Relaxed structures: R-3m RbTbS2(0001) on Pm-3m SrTiO3(110)

6 cells of RbTbS2(0001) on 4 of SrTiO3(110), with [11-20] along [001]; the film is strained by +4.6% and −3.9% in the plane and +0.1% along its normal. The learned potential PET-MAD placed the film on the substrate, for up to three pairs of terminations. DFT then relaxed up to 6 Å on each side of the interface, with the rest of the substrate held and the rest of the film rigid, and the same atoms of each slab alone.

The interface (84 O, 18 Rb, 36 S, 28 Sr, 18 Tb and 28 Ti atoms), relaxed in r2SCAN+rVV10:
212
Lattice="3.902 0 0 0 22.0729 0 0 0 57.6" pbc="T T F"
O 1.954 4.438 7.137
O 1.954 9.956 7.137
O 1.954 15.474 7.137
O 1.954 20.993 7.137
O 0.002 2.602 8.042
O 0.002 8.12 8.042
O 0.002 13.638 8.042
O 0.002 19.156 8.042
Sr 0.001 0.075 8.219
Ti 1.952 3.034 8.165
Sr 0.001 5.593 8.219
Ti 1.952 8.552 8.165
Sr 0.001 11.111 8.219
Ti 1.952 14.07 8.165
Sr 0.001 16.63 8.219
Ti 1.952 19.588 8.165
O 1.952 1.203 9.455
O 1.952 6.721 9.455
O 1.952 12.239 9.455
O 1.952 17.757 9.455
O 1.95 3.964 9.716
O 1.95 9.482 9.716
O 1.95 15.001 9.716
O 1.95 20.519 9.716
Ti 1.953 0.065 10.943
Ti 1.953 5.583 10.943
Ti 1.953 11.101 10.943
Ti 1.953 16.62 10.943
Sr 0.001 2.793 10.989
O 0 5.502 10.951
Sr 0.001 8.312 10.989
O 0 11.02 10.951
Sr 0.001 13.83 10.989
O 0 16.538 10.951
Sr 0.001 19.348 10.989
O 0 22.056 10.951
O 1.951 1.38 12.335
O 1.951 4.139 12.335
O 1.951 6.898 12.335
O 1.951 9.657 12.335
O 1.951 12.416 12.335
O 1.951 15.175 12.335
O 1.951 17.934 12.335
O 1.951 20.693 12.335
Sr 0 0 13.715
O 0 2.759 13.715
Ti 1.951 2.759 13.715
Sr 0 5.518 13.715
O 0 8.277 13.715
Ti 1.951 8.277 13.715
Sr 0 11.037 13.715
O 0 13.796 13.715
Ti 1.951 13.796 13.715
Sr 0 16.555 13.715
O 0 19.314 13.715
Ti 1.951 19.314 13.715
O 1.951 1.38 15.095
O 1.951 4.139 15.095
O 1.951 6.898 15.095
O 1.951 9.657 15.095
O 1.951 12.416 15.095
O 1.951 15.175 15.095
O 1.951 17.934 15.095
O 1.951 20.693 15.095
O 0 0 16.474
Ti 1.951 0 16.474
Sr 0 2.759 16.474
O 0 5.518 16.474
Ti 1.951 5.518 16.474
Sr 0 8.277 16.474
O 0 11.037 16.474
Ti 1.951 11.037 16.474
Sr 0 13.796 16.474
O 0 16.555 16.474
Ti 1.951 16.555 16.474
Sr 0 19.314 16.474
O 1.951 1.38 17.854
O 1.951 4.139 17.854
O 1.951 6.898 17.854
O 1.951 9.657 17.854
O 1.951 12.416 17.854
O 1.951 15.175 17.854
O 1.951 17.934 17.854
O 1.951 20.693 17.854
Sr 0 0 19.233
O 0 2.759 19.233
Ti 1.951 2.759 19.233
Sr 0 5.518 19.233
O 0 8.277 19.233
Ti 1.951 8.277 19.233
Sr 0 11.037 19.233
O 0 13.796 19.233
Ti 1.951 13.796 19.233
Sr 0 16.555 19.233
O 0 19.314 19.233
Ti 1.951 19.314 19.233
O 1.951 4.164 20.585
O 1.951 9.677 20.582
O 1.951 15.182 20.576
O 1.951 20.713 20.563
O 1.951 1.405 20.687
O 1.951 6.928 20.712
O 1.951 12.436 20.693
O 1.951 17.948 20.666
Sr 0 2.75 21.935
Sr 0 19.315 21.946
Ti 1.951 0.018 22.001
O 0 5.472 22.043
Ti 1.951 5.551 22.024
Sr 0 8.275 21.95
O 0 10.984 22.032
Ti 1.951 11.075 22.005
Sr 0 13.789 21.969
O 0 16.491 21.987
Ti 1.951 16.585 21.969
O 0 22.019 22.008
O 1.951 3.907 23.243
O 1.951 9.429 23.243
O 1.951 14.964 23.245
O 1.95 20.448 23.196
O 1.951 1.14 23.529
O 1.951 12.201 23.539
O 1.951 17.713 23.484
O 1.95 6.652 23.588
Sr 0 16.571 24.592
Ti 1.95 2.894 24.731
Sr 0 11.082 24.689
Sr 0 22.047 24.728
Sr 3.901 5.503 24.786
Ti 1.95 8.465 24.766
Ti 1.951 14.05 24.81
Ti 1.95 19.503 24.753
O 0 2.489 24.916
O 3.901 8.063 24.935
O 0 13.633 24.911
O 0 19.075 24.89
O 1.95 20.927 25.745
O 1.951 15.486 25.829
O 1.95 4.224 25.888
O 1.95 9.861 25.858
Rb 3.894 2.792 28.102
Rb 3.896 9.637 28.151
Rb 3.893 16.819 28.165
S 3.893 0.125 30.199
S 1.942 18.344 30.186
S 1.942 3.744 30.311
S 3.893 7.379 30.291
S 1.943 11.024 30.255
S 3.893 14.719 30.334
Tb 3.893 19.733 31.567
Tb 1.942 1.299 31.709
Tb 3.893 5.02 31.736
Tb 3.894 12.327 31.689
Tb 1.942 8.637 31.757
Tb 1.942 15.991 31.777
S 1.942 20.924 33.119
S 3.893 2.561 33.217
S 1.942 6.239 33.244
S 3.893 9.917 33.223
S 1.942 13.561 33.218
S 3.893 17.32 33.192
Rb 3.893 0.182 35.512
Rb 1.942 3.861 35.512
Rb 3.893 7.54 35.512
Rb 1.942 11.219 35.512
Rb 3.893 14.898 35.512
Rb 1.942 18.576 35.512
S 1.942 1.401 37.842
S 3.893 5.08 37.842
S 1.942 8.759 37.842
S 3.893 12.437 37.842
S 1.942 16.116 37.842
S 3.893 19.795 37.842
Tb 3.893 2.634 39.32
Tb 1.942 6.313 39.32
Tb 3.893 9.992 39.32
Tb 1.942 13.671 39.32
Tb 3.893 17.35 39.32
Tb 1.942 21.028 39.32
S 3.894 0.191 40.797
S 1.943 3.87 40.797
S 3.894 7.548 40.797
S 1.943 11.227 40.797
S 3.894 14.906 40.797
S 1.943 18.585 40.797
Rb 1.942 1.409 43.126
Rb 3.893 5.087 43.126
Rb 1.942 8.766 43.126
Rb 3.893 12.445 43.126
Rb 1.942 16.124 43.126
Rb 3.893 19.803 43.126
S 3.892 2.688 45.422
S 1.941 6.408 45.428
S 3.892 10.045 45.422
S 1.941 13.766 45.428
S 3.892 17.403 45.422
S 1.941 21.123 45.428
Tb 3.892 0.253 46.948
Tb 1.941 3.987 46.859
Tb 3.892 7.611 46.948
Tb 1.941 11.345 46.859
Tb 3.892 14.969 46.948
Tb 1.941 18.703 46.859
S 3.894 5.197 48.341
S 3.894 12.554 48.341
S 3.894 19.912 48.341
S 1.942 1.56 48.375
S 1.942 8.918 48.375
S 1.942 16.276 48.375
Rb 3.894 2.875 50.402
Rb 3.894 10.232 50.402
Rb 3.894 17.59 50.402

The strained slab of R-3m RbTbS2(0001) alone (18 Rb, 36 S and 18 Tb atoms), relaxed in r2SCAN+rVV10:
72
Lattice="3.902 0 0 0 22.0729 0 0 0 35.84" pbc="T T F"
Rb 3.892 2.401 6.857
Rb 3.891 9.759 6.858
Rb 3.892 17.117 6.858
S 1.94 3.715 8.831
S 1.94 11.073 8.831
S 1.94 18.43 8.831
S 3.891 0.074 8.862
S 3.891 7.432 8.862
S 3.891 14.789 8.862
Tb 3.891 5.033 10.273
Tb 3.891 12.391 10.274
Tb 3.891 19.748 10.274
Tb 1.94 1.293 10.367
Tb 1.94 8.65 10.367
Tb 1.94 16.008 10.367
S 3.891 2.603 11.8
S 1.94 6.237 11.792
S 3.891 9.961 11.8
S 1.94 13.595 11.793
S 3.891 17.319 11.8
S 1.94 20.952 11.793
Rb 3.89 0.203 14.113
Rb 1.939 3.882 14.113
Rb 3.89 7.561 14.113
Rb 1.939 11.239 14.113
Rb 3.89 14.918 14.113
Rb 1.939 18.597 14.113
S 1.939 1.422 16.443
S 3.89 5.101 16.443
S 1.939 8.779 16.443
S 3.89 12.458 16.443
S 1.939 16.137 16.443
S 3.89 19.816 16.443
Tb 3.89 2.655 17.921
Tb 1.939 6.334 17.921
Tb 3.89 10.013 17.921
Tb 1.939 13.692 17.921
Tb 3.89 17.37 17.921
Tb 1.939 21.049 17.921
S 3.891 0.211 19.398
S 1.94 3.89 19.398
S 3.891 7.569 19.398
S 1.94 11.248 19.398
S 3.891 14.927 19.398
S 1.94 18.606 19.398
Rb 1.939 1.429 21.726
Rb 3.89 5.108 21.726
Rb 1.939 8.787 21.726
Rb 3.89 12.466 21.726
Rb 1.939 16.145 21.726
Rb 3.89 19.823 21.726
S 3.889 2.708 24.023
S 1.938 6.429 24.029
S 3.889 10.066 24.023
S 1.938 13.786 24.029
S 3.889 17.424 24.023
S 1.938 21.144 24.029
Tb 3.889 0.274 25.549
Tb 1.939 4.008 25.459
Tb 3.889 7.632 25.549
Tb 1.939 11.365 25.459
Tb 3.889 14.989 25.549
Tb 1.939 18.723 25.459
S 3.892 5.217 26.941
S 3.892 12.575 26.941
S 3.892 19.933 26.941
S 1.939 1.581 26.976
S 1.939 8.939 26.976
S 1.939 16.297 26.976
Rb 3.891 2.895 29.003
Rb 3.891 10.253 29.003
Rb 3.891 17.611 29.003
